Relaxed structures from a DFT study of interstitial H in amorphous InGaZnO4

They can include metastable forms and reference structures, such as a clean host or a free molecule. Learned potentials proposed many of the starting structures, and made any amorphous part.

A periodic cell (Ga24HIn24O96Zn24, charge +1), relaxed in HSE06:
169
Lattice="12.9229 0 0 0 12.9229 0 0 0 12.9229" pbc="T T T"
Ga 11.203 1.97 0.038
O 1.801 6.848 0.006
O 5.724 0.738 0.096
O 9.729 3.044 0.111
O 8.474 8.357 0.091
Ga 6.978 4.99 0.233
Ga 12.761 10.726 0.244
In 3.743 0.481 0.669
O 1.563 4.007 0.666
O 11.321 9.758 0.741
O 10.872 0.201 0.861
O 8.677 5.563 0.867
Ga 9.599 7.135 1.035
O 6.474 10.512 1.083
Ga 3.334 4.181 1.199
O 8.042 0.164 1.282
In 6.787 8.466 1.257
O 3.418 11.117 1.296
O 4.79 7.985 1.426
O 0.366 11.741 1.604
Ga 0.058 0.642 1.658
O 12.07 2.316 1.691
O 6.89 3.73 1.703
Zn 6.549 1.261 1.821
O 1.986 0.87 1.895
In 12.817 4.302 1.94
Ga 1.7 6.925 1.86
In 9.17 3.847 1.996
Ga 5.132 11.145 2.092
Ga 9.577 0.061 2.2
O 3.133 5.832 2.238
O 4.961 12.906 2.5
O 2.172 8.534 2.645
Zn 10.829 9.719 2.623
Zn 2.084 11.786 2.556
O 10.063 7.78 2.699
O 3.644 3.269 2.781
O 10.965 4.45 2.938
O 0.289 6.255 2.852
Ga 3.97 8.422 2.972
O 7.325 7.644 3.123
O 10.052 11.491 3.106
O 9.531 1.578 3.323
O 4.777 10.018 3.475
O 12.632 0.654 3.565
In 2.089 2.129 3.649
Ga 6.733 3.726 3.611
O 6.48 1.877 3.738
Zn 3.786 4.954 3.844
Zn 11.265 6.172 3.841
In 11.444 2.361 3.875
O 0.498 3.386 3.859
O 8.453 4.326 3.924
O 12.192 9.843 4.101
O 5.674 5.061 4.221
Zn 1.191 9.354 4.15
Zn 4.995 0.688 4.346
O 1.671 11.261 4.309
Ga 6.237 6.787 4.395
Ga 8.788 7.878 4.381
O 4.573 7.6 4.502
In 12.52 11.898 4.682
O 3.173 0.97 4.839
Zn 8.13 1.325 4.773
Zn 1.01 6.268 4.81
Zn 9.319 11.404 4.856
O 9.26 9.522 5.072
O 10.345 7.177 5.244
Zn 5.21 10.236 5.248
O 2.783 5.491 5.416
O 1.531 8.015 5.527
O 12.375 5.567 5.612
Zn 11.164 9.037 5.562
Zn 9.288 3.96 5.652
O 7.394 7.298 5.694
O 4.983 12.133 5.704
O 8.111 12.562 5.848
O 11.057 2.906 5.86
O 7.822 2.75 6.026
Zn 12.916 3.78 5.984
Zn 3.34 7.378 5.967
In 2.727 12.241 6.024
O 10.885 12.004 6.07
O 1.769 2.984 6.441
O 0.672 12.771 6.454
H 8.834 9.232 6.588
Zn 11.003 6.177 6.841
O 2.608 10.335 6.836
Ga 2.889 4.365 6.869
O 5.874 9.834 6.948
Zn 6.48 12.016 6.939
Zn 1.155 9.086 7.159
O 12.191 9.641 7.178
O 4.568 3.77 7.335
O 9.733 4.766 7.471
In 6.812 8.094 7.65
O 8.716 9.025 7.554
In 9.385 12.478 7.615
Ga 7.654 2.252 7.733
O 4.075 7.728 7.724
In 1.022 1.583 7.832
In 12.319 11.729 7.767
O 2.958 0.602 7.897
O 6.28 1.028 7.947
Zn 4.096 9.759 7.855
O 9.263 1.508 8.238
In 10.842 2.836 8.207
O 12.778 3.489 8.153
O 2.284 5.388 8.302
In 4.458 1.972 8.354
O 11.295 7.224 8.404
O 12.051 0.887 8.562
Zn 5.784 4.681 8.62
O 6.98 6.232 8.584
In 10.486 9.163 8.654
O 7.596 11.814 8.66
O 7.47 3.635 8.922
Ga 8.561 5.16 8.865
Ga 2.914 7.013 8.945
O 10.53 11.273 8.852
O 1.39 8.097 8.958
Zn 0.778 4.639 9.293
O 0.855 11.703 9.437
O 4.061 10.797 9.46
Ga 12.67 7.485 9.571
In 2.9 12.535 9.833
Ga 6.493 12.919 9.759
O 6.36 8.738 9.864
O 4.708 3.576 10.024
O 4.763 0.768 10.087
O 1.54 1.446 10.088
O 10.252 3.724 10.112
Zn 8.158 10.648 10.166
O 9.098 8.949 10.296
O 11.922 8.976 10.387
In 12.61 0.4 10.525
O 12.777 5.932 10.531
O 8.95 5.99 10.469
O 3.723 6.527 10.526
Zn 0.462 10.201 10.508
Ga 5.254 10.019 10.601
O 7.389 1.205 10.793
O 1.86 4.316 10.98
Ga 3.691 4.727 10.974
In 7.634 7.493 10.983
O 6.431 11.405 11.022
In 8.788 2.635 11.11
O 10.559 1.089 11.295
In 10.736 5.362 11.429
In 5.602 2.234 11.572
O 11.998 11.602 11.667
O 7.062 3.735 11.841
O 4.15 9.286 11.908
O 9.055 11.163 11.939
O 2.911 12.278 11.917
In 1.705 2.439 11.972
In 10.307 9.155 11.976
Ga 10.339 12.366 12.138
Ga 0.843 5.442 12.193
O 1.234 9.905 12.28
O 0.058 1.328 12.469
O 6.364 6.704 12.527
O 10.783 7.136 12.549
In 4.112 7.188 12.549
Ga 2.93 10.531 12.531
O 3.623 2.425 12.702
O 4.26 5.017 12.725
O 12.188 4.668 12.785
Zn 7.214 11.973 12.823

A periodic cell (Ga24HIn24O96Zn24, charge -1), relaxed in r2SCAN:
169
Lattice="12.9229 0 0 0 12.9229 0 0 0 12.9229" pbc="T T T"
O 5.922 0.652 0.13
O 8.508 8.297 0.149
Ga 6.689 5.043 0.269
Ga 12.679 10.838 0.286
O 10.611 0.305 0.733
In 3.879 0.437 0.707
O 1.783 4.004 0.746
O 11.272 9.808 0.743
O 8.46 5.466 0.903
O 6.322 10.394 0.887
Ga 9.503 6.977 1.081
In 6.737 8.382 1.242
Ga 3.692 4.161 1.314
O 4.658 8.148 1.313
O 3.383 11.087 1.328
H 8.106 2.377 1.486
Ga 0.199 0.787 1.664
O 12.008 2.324 1.676
O 5.853 4.174 1.697
O 0.271 11.852 1.671
O 7.973 12.519 1.722
O 2.08 0.916 1.918
Zn 6.736 1.062 1.881
In 9.19 3.768 1.869
In 12.891 4.314 1.939
Ga 1.848 6.888 1.868
Ga 5.14 11.038 2.081
O 3.327 5.862 2.235
Ga 9.652 12.815 2.269
O 5 12.818 2.491
O 10.344 7.586 2.584
Zn 10.932 9.459 2.631
Zn 2.094 11.847 2.553
O 2.238 8.495 2.708
O 0.408 6.239 2.82
O 10.923 4.449 2.87
O 7.196 7.327 2.906
O 3.605 3.292 2.994
Ga 4.06 8.393 2.998
O 10.397 11.402 3.219
Ga 6.516 3.748 3.44
O 9.666 1.281 3.53
O 4.888 9.973 3.524
O 12.798 0.776 3.616
O 6.469 1.871 3.676
Zn 11.161 6.294 3.736
In 2.058 2.177 3.824
O 8.306 4.187 3.764
In 11.413 2.394 3.869
O 0.432 3.461 3.89
Zn 3.84 5.045 3.922
O 12.3 9.707 4.064
Zn 1.309 9.341 4.183
Zn 5.048 0.632 4.328
Ga 6.336 6.703 4.348
O 1.647 11.258 4.271
In 12.408 11.858 4.433
O 5.685 4.975 4.506
O 4.611 7.479 4.475
O 7.957 9.849 4.729
O 3.225 0.913 4.842
Zn 8.119 1.353 4.753
Zn 0.973 6.345 4.764
Zn 9.187 11.306 4.753
Zn 6.019 10.223 5.052
O 2.714 5.548 5.431
O 12.174 5.738 5.413
O 10.294 7.782 5.448
Zn 9.083 4.084 5.558
O 1.569 8.021 5.597
O 5.094 12.048 5.611
Ga 8.573 8.414 5.686
Zn 11.435 9.308 5.731
O 11.026 2.998 5.855
Zn 12.86 3.946 5.905
O 7.185 7.208 5.907
Zn 3.415 7.4 5.948
In 2.756 12.174 5.947
O 8.15 12.582 5.865
O 7.802 2.734 6.04
O 10.882 11.499 5.994
O 1.784 3.02 6.262
O 0.64 12.775 6.37
Ga 2.918 4.37 6.828
Zn 10.911 6.369 6.76
O 2.507 10.402 6.941
O 5.909 9.858 6.976
Zn 6.468 11.999 6.962
O 9.592 4.992 7.241
O 4.594 3.796 7.35
Zn 1.235 9.014 7.264
O 12.323 9.597 7.419
O 8.665 8.867 7.512
In 9.37 12.333 7.59
In 1.055 1.593 7.665
Ga 7.701 2.187 7.731
O 4.135 7.76 7.723
Zn 4.139 9.89 7.697
In 12.4 11.702 7.752
O 2.964 0.635 7.877
In 6.615 8.086 7.852
O 6.294 1 7.969
In 10.9 2.746 8.039
O 12.838 3.535 8.023
O 9.31 1.406 8.184
O 2.302 5.357 8.285
In 4.482 1.991 8.388
O 11.292 7.174 8.445
O 12.12 0.901 8.494
Zn 5.861 4.665 8.659
In 10.408 9.105 8.661
O 7.593 11.756 8.681
O 7 6.234 8.839
O 7.566 3.602 8.928
Ga 8.721 5.132 8.872
Ga 2.949 6.992 8.907
O 10.579 11.241 8.85
O 1.415 8.037 9.01
Zn 0.799 4.598 9.297
O 4.104 10.891 9.357
O 0.865 11.723 9.487
Ga 12.671 7.45 9.608
O 10.231 3.799 9.782
In 2.906 12.569 9.846
Ga 6.511 12.902 9.777
O 6.347 8.8 9.928
O 4.797 3.549 10.018
O 4.788 0.782 10.129
O 1.596 1.49 10.156
Zn 8.048 10.542 10.199
O 9.077 8.893 10.337
O 11.903 8.926 10.444
In 12.671 0.457 10.511
O 9.034 5.918 10.523
O 12.835 5.882 10.548
O 3.793 6.516 10.455
Ga 5.176 10.078 10.59
Zn 0.347 10.248 10.559
O 7.463 1.209 10.763
In 8.776 2.757 10.926
Ga 3.759 4.722 10.921
In 7.615 7.375 10.92
O 1.937 4.282 10.963
O 6.382 11.423 11.03
O 10.638 1.134 11.17
In 10.794 5.207 11.506
In 5.682 2.197 11.634
O 11.967 11.659 11.657
O 3.984 9.303 11.768
O 7.074 3.735 11.935
O 8.974 11.202 11.894
O 2.955 12.298 11.948
In 10.308 8.995 12.034
Ga 10.267 12.409 11.994
In 1.822 2.451 12.094
Ga 0.995 5.421 12.206
O 1.148 9.987 12.341
O 0.118 1.321 12.539
O 6.3 6.786 12.466
In 4.073 7.233 12.484
O 10.008 3.363 12.63
O 4.303 5.047 12.643
O 10.759 6.978 12.615
Ga 2.873 10.542 12.56
O 3.791 2.384 12.772
O 12.384 4.617 12.794
Ga 11.227 1.99 12.88
O 1.87 6.883 12.916
Zn 7.258 11.856 12.882

A periodic cell (Ga24HIn24O96Zn24, charge -1), relaxed in HSE06:
169
Lattice="12.9229 0 0 0 12.9229 0 0 0 12.9229" pbc="T T T"
O 1.874 6.889 0.015
O 5.925 0.67 0.122
Ga 6.77 5.059 0.25
O 8.552 8.386 0.29
Ga 12.69 10.824 0.264
O 10.602 0.327 0.716
In 3.886 0.437 0.675
O 11.285 9.807 0.728
O 1.784 4.002 0.769
O 8.517 5.471 0.922
O 6.308 10.414 0.888
Ga 9.512 7.019 1.122
In 6.737 8.408 1.228
Ga 3.703 4.19 1.302
O 4.671 8.125 1.299
O 3.364 11.065 1.331
H 8.243 2.428 1.461
Ga 0.171 0.798 1.649
O 5.849 4.194 1.629
O 0.284 11.87 1.613
O 11.977 2.339 1.678
O 7.995 12.55 1.705
O 2.072 0.932 1.887
Zn 6.698 1.012 1.895
Ga 1.837 6.883 1.882
In 9.204 3.809 1.971
In 12.887 4.297 1.969
Ga 5.109 11.032 2.07
O 3.316 5.863 2.253
Ga 9.667 12.858 2.27
Zn 2.065 11.858 2.525
O 4.968 12.814 2.472
O 10.39 7.579 2.615
Zn 10.947 9.476 2.62
O 2.242 8.484 2.714
O 0.414 6.221 2.849
O 7.164 7.338 2.882
O 3.668 3.3 2.979
O 10.924 4.415 2.969
Ga 4.063 8.383 2.98
O 10.38 11.428 3.211
Ga 6.405 3.747 3.366
O 9.672 1.327 3.531
O 4.903 9.956 3.502
O 12.766 0.739 3.577
O 6.458 1.881 3.652
In 2.112 2.169 3.748
O 8.157 4.296 3.741
Zn 11.203 6.283 3.76
In 11.446 2.373 3.932
O 0.489 3.42 3.852
Zn 3.793 5.052 3.943
O 12.3 9.744 4.068
Zn 1.304 9.352 4.175
Zn 5.031 0.622 4.319
Ga 6.311 6.702 4.311
O 1.653 11.268 4.253
O 5.649 4.975 4.493
O 4.608 7.492 4.473
In 12.411 11.87 4.469
Zn 9.165 11.306 4.725
O 3.206 0.91 4.839
Zn 8.141 1.419 4.75
Zn 0.97 6.347 4.802
O 7.964 9.824 4.756
Zn 6.017 10.204 5.043
O 2.713 5.553 5.471
O 12.198 5.683 5.456
O 10.317 7.798 5.453
Zn 8.486 4.49 5.607
O 1.559 8.034 5.595
O 5.085 12.039 5.598
Ga 8.585 8.379 5.687
Zn 11.428 9.346 5.737
O 8.145 12.602 5.834
Zn 0.012 3.904 5.924
O 7.223 7.122 5.871
Zn 3.406 7.416 5.944
In 2.745 12.159 5.927
O 11.407 2.67 5.981
O 7.789 2.771 6.048
O 10.87 11.48 5.995
O 1.815 3.034 6.287
O 0.63 12.72 6.374
Zn 10.911 6.37 6.75
Ga 2.924 4.379 6.87
O 5.898 9.812 6.947
O 2.529 10.394 6.918
Zn 6.46 12.045 6.937
O 9.432 5.146 7.128
Zn 1.237 9.024 7.272
O 4.593 3.795 7.386
O 12.324 9.593 7.431
O 8.655 8.809 7.515
In 1.036 1.565 7.594
In 9.35 12.292 7.555
Ga 7.715 2.177 7.725
O 4.104 7.759 7.728
Zn 4.146 9.889 7.711
In 6.611 8.07 7.822
In 12.392 11.674 7.789
O 2.944 0.658 7.895
O 6.289 1.014 7.956
O 9.309 1.356 8.131
In 10.976 2.596 8.051
O 12.898 3.425 8.155
O 2.299 5.355 8.321
In 4.478 1.989 8.397
O 11.286 7.161 8.447
O 12.168 0.816 8.538
Zn 5.863 4.658 8.7
In 10.385 9.068 8.676
O 7.572 11.758 8.657
O 10.532 11.191 8.817
O 7.556 3.606 8.892
Ga 8.786 5.07 8.855
O 6.98 6.252 8.859
Ga 2.931 6.997 8.918
O 1.391 8.027 9.023
Zn 0.807 4.578 9.349
O 4.107 10.903 9.36
O 0.885 11.693 9.497
O 10.181 3.779 9.635
Ga 12.65 7.437 9.624
Ga 6.522 12.909 9.774
O 6.333 8.81 9.89
In 2.916 12.575 9.857
O 4.786 3.554 10.045
O 4.807 0.789 10.122
Zn 8.047 10.537 10.181
O 1.649 1.439 10.264
O 9.04 8.861 10.354
O 11.875 8.918 10.444
In 12.728 0.443 10.548
O 9.053 5.888 10.501
O 3.782 6.521 10.459
Zn 0.352 10.211 10.549
O 12.809 5.875 10.576
Ga 5.184 10.086 10.579
O 7.471 1.238 10.734
In 7.57 7.314 10.793
In 8.795 2.77 10.899
Ga 3.74 4.729 10.929
O 1.926 4.286 11.009
O 6.398 11.424 11.019
O 10.667 1.133 11.155
In 5.698 2.21 11.632
In 10.788 5.247 11.555
O 11.983 11.666 11.651
O 4.008 9.301 11.766
O 7.098 3.739 11.918
O 8.999 11.211 11.868
O 3.014 12.27 11.95
In 10.259 9.014 12.049
Ga 10.289 12.42 11.98
In 1.836 2.455 12.136
Ga 0.993 5.431 12.243
O 1.164 9.982 12.325
O 6.36 6.787 12.432
O 10.053 3.4 12.523
In 4.08 7.236 12.473
O 0.109 1.357 12.558
O 4.274 5.085 12.638
O 10.717 7.016 12.614
Ga 2.886 10.526 12.557
O 3.807 2.393 12.778
Ga 11.216 2.007 12.871
O 12.372 4.712 12.877
Zn 7.282 11.842 12.881

A periodic cell (Ga24HIn24O96Zn24, charge -1), relaxed in r2SCAN:
169
Lattice="12.9229 0 0 0 12.9229 0 0 0 12.9229" pbc="T T T"
O 1.972 6.88 -0.001
O 5.762 0.741 0.105
O 8.554 8.327 0.1
O 9.689 2.93 0.153
Ga 6.937 4.996 0.245
Ga 12.75 10.757 0.272
H 12.603 5.761 0.545
In 3.742 0.483 0.662
O 1.549 4.028 0.675
O 11.318 9.758 0.727
O 8.712 5.494 0.751
O 10.97 0.19 0.952
Ga 9.662 7.038 0.98
O 6.489 10.473 1.018
Ga 3.364 4.146 1.184
O 4.744 8.144 1.348
In 6.823 8.41 1.275
O 3.419 11.089 1.295
O 8.09 0.034 1.398
Ga 0.001 0.656 1.567
O 12.135 2.462 1.638
O 6.85 3.731 1.693
O 0.338 11.713 1.685
Zn 6.579 1.162 1.837
O 1.987 0.84 1.901
Ga 1.835 6.963 1.862
In 9.163 3.84 1.969
In 12.904 4.447 2.084
Ga 5.155 11.087 2.068
O 3.233 5.805 2.214
Ga 9.678 12.912 2.256
O 10.392 7.64 2.537
Zn 2.097 11.793 2.542
O 4.964 12.862 2.477
Zn 10.909 9.545 2.615
O 2.274 8.563 2.697
O 3.616 3.245 2.79
O 10.958 4.53 2.939
O 0.46 6.353 2.943
O 7.24 7.233 2.868
Ga 4.088 8.449 3.002
O 10.267 11.43 3.215
O 9.581 1.507 3.371
O 12.662 0.724 3.525
O 4.925 10.015 3.521
Ga 6.703 3.67 3.597
O 6.504 1.811 3.71
In 2.054 2.093 3.655
In 11.445 2.427 3.828
Zn 11.069 6.351 3.825
O 0.503 3.44 3.927
O 8.446 4.241 3.899
Zn 3.799 4.956 3.858
O 12.274 9.741 4.085
Zn 1.317 9.363 4.187
Zn 5.034 0.608 4.338
O 5.667 4.943 4.343
Ga 6.327 6.68 4.306
O 1.656 11.281 4.299
O 4.621 7.481 4.452
In 12.42 11.879 4.518
O 7.986 9.775 4.724
Zn 8.155 1.287 4.758
Zn 0.99 6.346 4.844
Zn 9.202 11.242 4.815
O 3.223 0.999 4.861
Zn 6.044 10.202 5.061
O 2.75 5.522 5.416
O 10.294 7.601 5.412
O 12.21 5.701 5.495
Zn 9.232 3.964 5.641
O 1.583 8.055 5.623
O 5.06 12.035 5.617
Ga 8.583 8.314 5.655
Zn 11.574 9.008 5.689
O 8.112 12.553 5.839
O 11.054 2.939 5.855
O 7.166 7.145 5.878
Zn 3.435 7.381 5.942
O 7.795 2.711 5.995
Zn 12.863 3.907 5.97
O 10.848 11.687 6.012
In 2.745 12.234 5.968
O 1.714 3.041 6.414
O 0.618 12.801 6.38
Ga 2.855 4.401 6.874
Zn 10.936 6.234 6.859
O 5.941 9.842 6.973
O 2.531 10.454 6.977
Zn 6.44 12.007 6.962
O 4.531 3.801 7.337
Zn 1.272 9.071 7.293
O 12.311 9.595 7.341
O 9.649 4.845 7.373
O 8.697 8.748 7.469
In 9.368 12.394 7.569
Ga 7.623 2.193 7.699
O 4.135 7.761 7.722
Zn 4.167 9.894 7.689
In 12.344 11.71 7.728
In 0.998 1.605 7.774
In 6.622 8.053 7.849
O 2.939 0.617 7.865
O 6.233 0.981 7.931
In 10.824 2.787 8.122
O 12.733 3.581 8.141
O 9.245 1.442 8.167
O 2.244 5.43 8.304
In 4.435 1.994 8.363
O 11.359 7.184 8.445
O 12.027 0.889 8.514
Zn 5.747 4.691 8.637
In 10.4 9.091 8.628
O 7.593 11.795 8.672
O 7.383 3.594 8.839
O 6.938 6.202 8.804
O 10.526 11.22 8.818
Ga 8.576 5.047 8.915
Ga 2.979 7.015 8.957
O 1.471 8.119 9.054
Zn 0.775 4.622 9.376
O 4.17 10.894 9.358
O 0.845 11.731 9.439
Ga 12.723 7.525 9.614
In 2.893 12.537 9.807
Ga 6.458 12.899 9.76
O 9.992 3.741 9.885
O 6.313 8.723 9.919
O 1.509 1.506 10.047
O 4.697 3.551 10.018
O 4.744 0.778 10.103
Zn 8.216 10.732 10.222
O 9.066 8.995 10.311
O 9.046 6.05 10.405
O 11.906 8.998 10.382
In 12.614 0.422 10.513
O 3.862 6.514 10.488
Zn 0.405 10.259 10.536
O 12.838 5.992 10.605
Ga 5.242 10.061 10.581
O 7.379 1.19 10.774
O 1.917 4.401 11.01
Ga 3.74 4.736 10.998
In 7.642 7.449 10.961
O 6.442 11.415 11.044
In 8.786 2.593 11.165
O 10.645 1.164 11.302
In 10.816 5.285 11.26
In 5.594 2.244 11.582
O 11.994 11.614 11.67
O 7.059 3.759 11.814
O 4.084 9.301 11.805
O 12.215 3.796 11.889
O 2.918 12.263 11.898
In 1.62 2.515 11.953
In 10.334 9.106 11.97
O 9.087 11.279 11.957
Ga 10.394 12.472 12.228
Ga 0.82 5.456 12.307
O 1.203 9.914 12.292
O 10.825 7.021 12.448
O 0.164 1.172 12.539
O 6.375 6.726 12.528
In 4.134 7.212 12.531
Ga 2.913 10.518 12.53
O 3.589 2.425 12.691
O 4.359 4.979 12.739
Ga 11.431 2.331 12.779
Zn 7.28 11.932 12.845

A periodic cell (Ga24HIn24O96Zn24, charge -1), relaxed in HSE06:
169
Lattice="12.9229 0 0 0 12.9229 0 0 0 12.9229" pbc="T T T"
O 1.948 6.862 0.004
O 5.753 0.766 0.11
O 8.55 8.331 0.094
O 9.668 2.884 0.19
Ga 6.972 5.009 0.237
Ga 12.764 10.757 0.251
H 12.602 5.779 0.589
In 3.753 0.481 0.657
O 1.533 4.016 0.679
O 8.756 5.501 0.721
O 11.334 9.761 0.704
O 10.98 0.172 0.959
Ga 9.682 7.057 0.964
O 6.481 10.444 1.026
Ga 3.34 4.175 1.191
O 4.744 8.114 1.338
In 6.816 8.388 1.269
O 3.42 11.084 1.29
O 8.102 0.003 1.397
Ga 12.913 0.652 1.562
O 12.13 2.453 1.644
O 0.36 11.723 1.644
O 6.88 3.782 1.69
Zn 6.59 1.112 1.84
O 1.993 0.845 1.89
Ga 1.807 6.956 1.86
In 9.176 3.871 1.963
In 12.904 4.429 2.096
Ga 5.144 11.061 2.067
O 3.207 5.81 2.227
Ga 9.687 12.894 2.257
O 10.411 7.644 2.519
Zn 2.092 11.803 2.535
O 4.967 12.836 2.47
Zn 10.914 9.561 2.6
O 2.27 8.549 2.692
O 3.603 3.262 2.785
O 10.966 4.518 2.941
O 7.237 7.237 2.863
O 0.451 6.336 2.957
Ga 4.082 8.422 2.989
O 10.231 11.398 3.199
O 9.599 1.458 3.397
O 12.639 0.695 3.513
O 4.926 9.982 3.513
In 2.069 2.091 3.629
Ga 6.716 3.668 3.578
O 6.501 1.813 3.692
In 11.442 2.403 3.826
Zn 11.103 6.355 3.806
O 0.504 3.401 3.92
O 8.464 4.2 3.892
Zn 3.812 4.968 3.864
O 12.281 9.77 4.087
Zn 1.321 9.371 4.177
Zn 5.023 0.602 4.327
O 5.685 4.94 4.327
Ga 6.331 6.68 4.302
O 1.665 11.291 4.298
O 4.613 7.454 4.439
In 12.445 11.887 4.555
O 7.986 9.779 4.748
Zn 8.151 1.293 4.754
Zn 9.199 11.25 4.811
O 3.208 0.992 4.85
Zn 0.993 6.345 4.86
Zn 6.038 10.194 5.066
O 2.749 5.508 5.429
O 10.303 7.618 5.41
O 12.216 5.695 5.508
Zn 9.239 3.937 5.648
O 1.584 8.063 5.616
O 5.062 12.034 5.614
Ga 8.589 8.316 5.656
Zn 11.58 9.027 5.684
O 11.055 2.922 5.848
O 8.117 12.556 5.846
O 7.168 7.159 5.865
Zn 3.433 7.373 5.939
O 7.788 2.706 5.998
Zn 12.844 3.888 5.969
O 10.857 11.709 6.011
In 2.745 12.238 5.971
O 1.688 3.04 6.449
O 0.621 12.793 6.397
Ga 2.838 4.392 6.887
Zn 10.928 6.241 6.857
O 5.94 9.831 6.982
O 2.549 10.466 6.972
Zn 6.444 12.024 6.959
Zn 1.279 9.088 7.286
O 12.317 9.619 7.336
O 4.503 3.78 7.356
O 9.652 4.842 7.381
O 8.707 8.732 7.473
In 9.37 12.409 7.556
Ga 7.623 2.194 7.701
O 4.104 7.762 7.724
Zn 4.168 9.887 7.711
In 12.337 11.718 7.741
In 0.995 1.595 7.79
In 6.644 8.06 7.849
O 2.938 0.626 7.879
O 6.232 0.99 7.938
O 9.254 1.451 8.144
In 10.815 2.796 8.145
O 12.713 3.563 8.167
O 2.235 5.425 8.314
In 4.439 1.986 8.377
O 11.36 7.209 8.435
O 12.035 0.884 8.53
Zn 5.735 4.682 8.631
In 10.398 9.096 8.626
O 7.602 11.821 8.675
O 7.375 3.599 8.825
O 6.925 6.197 8.753
O 10.509 11.218 8.791
Ga 8.549 5.059 8.898
Ga 2.96 7.016 8.958
O 1.457 8.12 9.047
Zn 0.762 4.625 9.377
O 4.169 10.887 9.381
O 0.853 11.741 9.437
Ga 12.715 7.535 9.613
In 2.903 12.535 9.809
Ga 6.471 12.907 9.775
O 9.972 3.744 9.905
O 6.325 8.71 9.925
O 4.683 3.553 10.036
O 4.753 0.776 10.104
O 1.514 1.499 10.059
Zn 8.248 10.76 10.212
O 9.076 9.01 10.314
O 9.02 6.062 10.386
O 11.905 9.013 10.373
In 12.627 0.433 10.519
O 3.825 6.511 10.495
Zn 0.417 10.261 10.523
O 12.822 5.999 10.597
Ga 5.26 10.056 10.586
O 7.38 1.218 10.768
O 1.887 4.381 11.021
Ga 3.709 4.733 11.001
In 7.657 7.474 10.984
O 6.462 11.409 11.043
In 8.784 2.603 11.196
In 10.792 5.319 11.236
O 10.659 1.18 11.314
In 5.596 2.251 11.586
O 12.013 11.636 11.662
O 7.06 3.758 11.822
O 4.102 9.302 11.813
O 12.159 3.865 11.935
O 9.119 11.29 11.949
O 2.937 12.266 11.896
In 1.65 2.497 11.961
In 10.342 9.118 11.96
Ga 10.417 12.487 12.229
Ga 0.78 5.435 12.314
O 1.219 9.924 12.273
O 10.818 7.046 12.418
O 0.157 1.21 12.532
O 6.385 6.717 12.524
In 4.108 7.206 12.528
Ga 2.927 10.521 12.523
O 3.592 2.419 12.69
O 4.316 4.993 12.736
Ga 11.428 2.357 12.786
Zn 7.318 11.872 12.86
